Relaxed surfaces of ZnCd3O4 (Pmn21)

Miller indices refer to the conventional cell with roughly a = 3.3 Å, b = 25.8 Å, c = 4.8 Å. A slab's termination, or an adsorbate's site, needn't be the most stable one. Unless it was free, the lattice is the bulk crystal's, which may come from another functional.

A (001) slab (36 Cd, 48 O and 12 Zn atoms), relaxed in r2SCAN with the first 32 atoms held:
96
Lattice="3.301 0 0 0 25.7908 0 0 0 26.801" pbc="T T F"
Zn 1.651 2.429 11.988
Zn 0 25.323 12.007
Cd 1.651 5.448 12.149
Cd 1.651 22.016 12.116
O 0 3.673 12.207
O 0 7.08 12.156
Cd 1.651 8.754 12.154
O 0 10.405 12.155
Cd 1.651 12.065 12.154
O 0 13.719 12.155
Cd 1.651 15.375 12.154
O 0 17.026 12.155
Cd 1.651 18.686 12.153
O 0 20.314 12.16
O 1.651 0.544 12.414
O 0 23.45 12.412
Zn 1.651 0.467 14.406
Zn 0 23.362 14.387
Cd 0 3.775 14.515
Cd 0 20.343 14.547
O 1.651 5.477 14.559
Cd 0 7.105 14.552
O 1.651 8.765 14.554
Cd 0 10.416 14.553
O 1.651 12.072 14.554
Cd 0 13.726 14.553
O 1.651 15.386 14.554
Cd 0 17.036 14.553
O 1.651 18.711 14.555
O 1.651 22.118 14.606
O 1.651 2.341 14.811
O 0 25.247 14.813
Cd 1.651 21.904 7.328
Cd 1.651 5.536 7.441
O 0 7.084 7.4
Cd 1.651 8.807 7.417
O 0 10.411 7.405
Cd 1.651 12.081 7.421
O 0 13.716 7.41
Cd 1.651 15.354 7.426
O 0 17.013 7.422
Cd 1.651 18.625 7.433
Zn 0 25.307 7.387
O 1.651 0.561 7.472
O 0 3.644 7.453
O 0 20.297 7.456
O 0 23.425 7.464
Zn 1.651 2.513 7.648
Zn 0 23.303 9.539
Zn 1.651 0.442 9.645
Cd 0 3.877 9.821
O 1.651 5.478 9.777
Cd 0 7.164 9.8
O 1.651 8.767 9.762
Cd 0 10.441 9.793
O 1.651 12.071 9.77
Cd 0 13.724 9.794
O 1.651 15.38 9.773
Cd 0 17.01 9.8
O 1.651 18.706 9.777
Cd 0 20.297 9.803
O 1.651 22.168 9.752
O 1.651 2.337 9.864
O 0 25.227 9.903
Zn 1.651 2.427 16.933
O 0 3.726 16.945
Cd 1.651 5.433 16.943
O 0 7.103 16.899
Cd 1.651 8.753 16.934
O 0 10.422 16.905
Cd 1.651 12.072 16.931
O 0 13.733 16.908
Cd 1.651 15.387 16.933
O 0 17.038 16.906
Cd 1.651 18.702 16.944
O 0 20.321 16.894
Cd 1.651 22.02 16.949
Zn 0 25.315 16.865
O 1.651 0.497 17.183
O 0 23.432 17.209
O 1.651 2.41 19.227
Zn 0 23.383 19.231
Zn 1.651 0.467 19.289
Cd 0 3.822 19.334
O 1.651 5.536 19.274
Cd 0 7.13 19.281
O 1.651 8.804 19.28
Cd 0 10.435 19.275
O 1.651 12.097 19.283
Cd 0 13.744 19.276
O 1.651 15.401 19.286
Cd 0 17.057 19.28
O 1.651 18.711 19.296
Cd 0 20.372 19.301
O 1.651 22.055 19.384
O 0 25.257 19.604

A (011) slab (36 Cd, 48 O and 12 Zn atoms), relaxed in r2SCAN with the first 38 atoms held:
96
Lattice="3.301 0 0 0 26.2332 0 0 0 28.3309" pbc="T T F"
O 1.651 0.344 11.411
O 1.651 12.069 11.406
Cd 0 10.44 11.707
Cd 1.651 22.277 11.907
O 0 23.741 11.935
O 1.651 8.818 12.01
Cd 0 7.186 12.312
O 0 20.612 12.262
O 1.651 5.586 12.617
Cd 1.651 19.01 12.553
Cd 0 3.905 12.884
O 0 17.378 12.858
Cd 1.651 15.755 13.159
Zn 1.651 0.633 13.383
O 1.651 2.549 13.438
O 0 14.127 13.463
Cd 1.651 12.501 13.764
Zn 0 24.016 13.893
O 0 25.947 13.968
O 0 10.869 14.069
O 1.651 22.832 14.336
Cd 1.651 9.246 14.369
Cd 0 21.077 14.604
O 0 7.6 14.678
O 1.651 19.474 14.909
Cd 1.651 5.995 14.969
Cd 0 17.827 15.213
Zn 1.651 2.997 15.363
O 0 4.26 15.351
O 1.651 16.204 15.516
Cd 0 14.572 15.819
Zn 0 0.153 15.912
O 1.651 1.222 16.127
O 1.651 12.946 16.122
Cd 0 11.318 16.424
Cd 1.651 23.155 16.624
O 1.651 9.695 16.727
O 0 24.618 16.652
Cd 1.651 21.133 7.146
O 0 22.475 7.069
O 1.651 7.524 7.472
Cd 0 6.226 7.646
O 0 19.557 7.624
Cd 1.651 18.012 7.93
O 1.651 4.593 8.016
Cd 0 3.044 8.191
O 0 16.44 8.233
Cd 1.651 14.835 8.518
O 1.651 1.612 8.612
O 0 13.274 8.791
Zn 1.651 25.982 8.794
Zn 0 23.065 8.903
Cd 1.651 11.633 9.071
O 0 25.031 9.141
O 0 10.116 9.432
Cd 1.651 8.456 9.476
O 1.651 21.98 9.603
Cd 0 20.212 9.893
O 0 6.727 10.06
O 1.651 18.601 10.243
Cd 1.651 5.202 10.271
Cd 0 16.938 10.535
Zn 1.651 2.13 10.621
O 0 3.291 10.634
O 1.651 15.327 10.857
Cd 0 13.67 11.112
Zn 0 25.47 11.176
O 0 21.501 16.947
Cd 0 8.02 16.975
Cd 1.651 19.902 17.224
O 1.651 6.4 17.304
O 0 18.269 17.545
Cd 0 4.715 17.619
Cd 1.651 16.656 17.815
Zn 1.651 1.443 18.115
O 0 14.998 18.15
O 1.651 3.354 18.285
Cd 1.651 13.388 18.417
Zn 0 24.826 18.64
O 0 0.552 18.926
O 0 11.689 18.905
Cd 1.651 10.039 19.034
O 1.651 23.657 19.065
O 0 8.457 19.321
Cd 0 21.953 19.258
Cd 1.651 6.888 19.601
O 1.651 20.371 19.572
Cd 0 18.766 19.838
O 0 5.26 20.051
O 1.651 17.154 20.15
Zn 1.651 4.057 20.168
Cd 0 15.595 20.425
Zn 0 1.637 20.571
O 1.651 13.963 20.741
O 1.651 2.342 21.096
Cd 0 12.472 21.051
